Relaxed surfaces of SrMg8Ag4 (I4/mmm)

Miller indices refer to the conventional cell with roughly a = 10.0 Å, c = 5.7 Å. A slab's termination, or an adsorbate's site, needn't be the most stable one. Unless it was free, the lattice is the bulk crystal's, which may come from another functional.

A (110) slab (8 Ag, 16 Mg and 2 Sr atoms), relaxed in r2SCAN with the first 18 atoms held:
26
Lattice="5.6861 0 0 2.843 7.0176 0 0 0 27.8849" pbc="T T F"
Sr 2.843 0 6.262
Ag 1.422 3.509 6.706
Ag 4.265 3.509 6.706
Mg 5.686 1.512 7.965
Mg 2.843 5.505 7.965
Mg 2.843 2.349 8.904
Mg 5.686 4.669 8.904
Ag 1.422 0 9.959
Ag 4.265 0 9.959
Mg 5.686 2.438 11.029
Mg 2.843 4.579 11.029
Mg 2.843 1.55 11.917
Mg 5.686 5.467 11.917
Sr 0 0 13.468
Ag 1.422 3.509 13.468
Ag 4.265 3.509 13.468
Mg 2.843 1.55 15.018
Mg 5.686 5.467 15.018
Mg 5.686 2.477 15.88
Mg 2.843 4.541 15.88
Ag 1.411 0 16.95
Ag 4.275 0 16.95
Mg 2.843 2.346 18.034
Mg 5.686 4.672 18.034
Mg 5.686 1.597 18.849
Mg 2.843 5.421 18.849

A (110) slab with H added as an adsorbate (8 Ag, 1 H, 16 Mg and 2 Sr atoms), relaxed in r2SCAN with the first 19 atoms held:
27
Lattice="5.6861 0 0 2.843 7.0176 0 0 0 27.8849" pbc="T T F"
Mg 5.686 1.594 6.513
Mg 2.843 5.424 6.513
Mg 2.843 2.353 7.346
Mg 5.686 4.664 7.346
Ag 1.415 0 8.418
Ag 4.271 0 8.418
Mg 5.686 2.438 9.479
Mg 2.843 4.579 9.479
Mg 2.843 1.55 10.367
Mg 5.686 5.467 10.367
Sr 0 0 11.917
Ag 1.422 3.509 11.917
Ag 4.265 3.509 11.917
Mg 2.843 1.55 13.468
Mg 5.686 5.467 13.468
Mg 5.686 2.438 14.355
Mg 2.843 4.579 14.355
Ag 1.422 0 15.426
Ag 4.265 0 15.426
Mg 2.84 2.332 16.484
Mg 5.683 4.685 16.484
Mg 5.681 1.456 17.464
Mg 2.838 5.562 17.464
Ag 4.25 3.496 18.635
Ag 7.093 3.521 18.635
H 0.181 0 18.818
Sr 2.754 0 19.078

A (110) slab with H added as an adsorbate (8 Ag, 1 H, 16 Mg and 2 Sr atoms), relaxed in r2SCAN with the first 18 atoms held:
27
Lattice="5.6861 0 0 2.843 7.0176 0 0 0 27.8849" pbc="T T F"
Sr 2.843 0 6.262
Ag 1.422 3.509 6.706
Ag 4.265 3.509 6.706
Mg 5.686 1.512 7.965
Mg 2.843 5.505 7.965
Mg 2.843 2.349 8.904
Mg 5.686 4.669 8.904
Ag 1.422 0 9.959
Ag 4.265 0 9.959
Mg 5.686 2.438 11.029
Mg 2.843 4.579 11.029
Mg 2.843 1.55 11.917
Mg 5.686 5.467 11.917
Sr 0 0 13.468
Ag 1.422 3.509 13.468
Ag 4.265 3.509 13.468
Mg 2.843 1.55 15.018
Mg 5.686 5.467 15.018
Mg 5.686 2.436 15.988
Mg 2.843 4.582 15.988
Ag 1.42 0 16.941
Ag 4.266 0 16.941
Mg 2.843 2.355 18.048
Mg 5.686 4.663 18.048
Mg 5.686 1.461 19.053
Mg 2.843 5.556 19.053
H 0 0 20.244
